Relaxed structures from a DFT study of BC adsorbed on Ir(111)

They can include metastable forms and reference structures, such as a clean host or a free molecule. Learned potentials proposed many of the starting structures, and made any amorphous part.

A slab (BCIr96), relaxed in rev-vdW-DF2 with the first 64 atoms held:
98
Lattice="10.9144 0 0 -5.4572 9.4522 0 0 0 25" pbc="T T F"
Ir 1.364 0.788 6
Ir 4.093 0.788 6
Ir 6.822 0.788 6
Ir 9.55 0.788 6
Ir 0 3.151 6
Ir 2.729 3.151 6
Ir 5.457 3.151 6
Ir 8.186 3.151 6
Ir -1.364 5.514 6
Ir 1.364 5.514 6
Ir 4.093 5.514 6
Ir 6.822 5.514 6
Ir -2.729 7.877 6
Ir 0 7.877 6
Ir 2.729 7.877 6
Ir 5.457 7.877 6
Ir 0 0 8.228
Ir 2.729 0 8.228
Ir 5.457 0 8.228
Ir 8.186 0 8.228
Ir -1.364 2.363 8.228
Ir 1.364 2.363 8.228
Ir 4.093 2.363 8.228
Ir 6.822 2.363 8.228
Ir -2.729 4.726 8.228
Ir 0 4.726 8.228
Ir 2.729 4.726 8.228
Ir 5.457 4.726 8.228
Ir -4.093 7.089 8.228
Ir -1.364 7.089 8.228
Ir 1.364 7.089 8.228
Ir 4.093 7.089 8.228
Ir 0 1.575 10.456
Ir 2.729 1.575 10.456
Ir 5.457 1.575 10.456
Ir 8.186 1.575 10.456
Ir -1.364 3.938 10.456
Ir 1.364 3.938 10.456
Ir 4.093 3.938 10.456
Ir 6.822 3.938 10.456
Ir -2.729 6.301 10.456
Ir 0 6.301 10.456
Ir 2.729 6.301 10.456
Ir 5.457 6.301 10.456
Ir -4.093 8.665 10.456
Ir -1.364 8.665 10.456
Ir 1.364 8.665 10.456
Ir 4.093 8.665 10.456
Ir 1.364 0.788 12.684
Ir 4.093 0.788 12.684
Ir 6.822 0.788 12.684
Ir 9.55 0.788 12.684
Ir 0 3.151 12.684
Ir 2.729 3.151 12.684
Ir 5.457 3.151 12.684
Ir 8.186 3.151 12.684
Ir -1.364 5.514 12.684
Ir 1.364 5.514 12.684
Ir 4.093 5.514 12.684
Ir 6.822 5.514 12.684
Ir -2.729 7.877 12.684
Ir 0 7.877 12.684
Ir 2.729 7.877 12.684
Ir 5.457 7.877 12.684
Ir 2.728 0.007 14.898
Ir 5.464 0.007 14.901
Ir 9.554 2.35 14.892
Ir 1.367 2.359 14.905
Ir 4.098 2.385 14.917
Ir 6.826 2.357 14.907
Ir -2.722 4.724 14.895
Ir 0.007 4.724 14.895
Ir 2.742 4.73 14.904
Ir 5.458 4.723 14.901
Ir -4.091 7.088 14.892
Ir -1.362 7.098 14.894
Ir 1.367 7.093 14.888
Ir 4.096 7.083 14.884
Ir 2.741 9.433 14.912
Ir 5.452 9.429 14.917
Ir 0.011 1.553 17.086
Ir 2.747 1.591 17.08
Ir 5.46 1.588 17.084
Ir 8.208 1.552 17.088
Ir -1.348 3.922 17.076
Ir 1.324 3.901 17.083
Ir 6.895 3.893 17.084
Ir -2.692 6.3 17.077
Ir -0.008 6.296 17.075
Ir 2.609 6.288 17.143
Ir 5.608 6.265 17.136
Ir -4.047 8.671 17.077
Ir -1.354 8.67 17.076
Ir 1.338 8.677 17.074
Ir 4.104 8.682 17.219
Ir 4.112 3.921 17.256
C 4.093 5.515 18.41
B 4.124 7.042 18.456

A slab (BCIr96), relaxed in rev-vdW-DF2 with the first 64 atoms held:
98
Lattice="10.9144 0 0 -5.4572 9.4522 0 0 0 25" pbc="T T F"
Ir 1.364 0.788 6
Ir 4.093 0.788 6
Ir 6.822 0.788 6
Ir 9.55 0.788 6
Ir 0 3.151 6
Ir 2.729 3.151 6
Ir 5.457 3.151 6
Ir 8.186 3.151 6
Ir -1.364 5.514 6
Ir 1.364 5.514 6
Ir 4.093 5.514 6
Ir 6.822 5.514 6
Ir -2.729 7.877 6
Ir 0 7.877 6
Ir 2.729 7.877 6
Ir 5.457 7.877 6
Ir 0 0 8.228
Ir 2.729 0 8.228
Ir 5.457 0 8.228
Ir 8.186 0 8.228
Ir -1.364 2.363 8.228
Ir 1.364 2.363 8.228
Ir 4.093 2.363 8.228
Ir 6.822 2.363 8.228
Ir -2.729 4.726 8.228
Ir 0 4.726 8.228
Ir 2.729 4.726 8.228
Ir 5.457 4.726 8.228
Ir -4.093 7.089 8.228
Ir -1.364 7.089 8.228
Ir 1.364 7.089 8.228
Ir 4.093 7.089 8.228
Ir 0 1.575 10.456
Ir 2.729 1.575 10.456
Ir 5.457 1.575 10.456
Ir 8.186 1.575 10.456
Ir -1.364 3.938 10.456
Ir 1.364 3.938 10.456
Ir 4.093 3.938 10.456
Ir 6.822 3.938 10.456
Ir -2.729 6.301 10.456
Ir 0 6.301 10.456
Ir 2.729 6.301 10.456
Ir 5.457 6.301 10.456
Ir -4.093 8.665 10.456
Ir -1.364 8.665 10.456
Ir 1.364 8.665 10.456
Ir 4.093 8.665 10.456
Ir 1.364 0.788 12.684
Ir 4.093 0.788 12.684
Ir 6.822 0.788 12.684
Ir 9.55 0.788 12.684
Ir 0 3.151 12.684
Ir 2.729 3.151 12.684
Ir 5.457 3.151 12.684
Ir 8.186 3.151 12.684
Ir -1.364 5.514 12.684
Ir 1.364 5.514 12.684
Ir 4.093 5.514 12.684
Ir 6.822 5.514 12.684
Ir -2.729 7.877 12.684
Ir 0 7.877 12.684
Ir 2.729 7.877 12.684
Ir 5.457 7.877 12.684
Ir 0.013 0.003 14.894
Ir 2.744 0.018 14.923
Ir -1.36 2.361 14.907
Ir 1.388 2.36 14.916
Ir 4.099 2.364 14.869
Ir 6.824 2.367 14.912
Ir -0.004 4.716 14.898
Ir 2.725 4.723 14.886
Ir 5.463 4.711 14.915
Ir 8.178 4.716 14.9
Ir -4.091 7.088 14.903
Ir -1.372 7.085 14.895
Ir 1.359 7.084 14.895
Ir 4.099 7.083 14.896
Ir 0.001 9.449 14.889
Ir 2.734 9.449 14.895
Ir 5.555 1.467 17.129
Ir 8.25 1.54 17.088
Ir 0.03 1.565 17.088
Ir -1.372 3.931 17.082
Ir 1.33 3.958 17.073
Ir 4.044 4.042 17.136
Ir -2.733 6.281 17.079
Ir 0 6.29 17.076
Ir 2.728 6.311 17.076
Ir 5.47 6.342 17.086
Ir -1.35 8.61 17.076
Ir 1.383 8.634 17.079
Ir -4.072 8.669 17.086
Ir 4.115 8.659 17.078
Ir 2.734 1.563 17.232
Ir 6.853 3.934 17.245
C 4.152 2.363 18.365
B 5.454 3.151 18.508
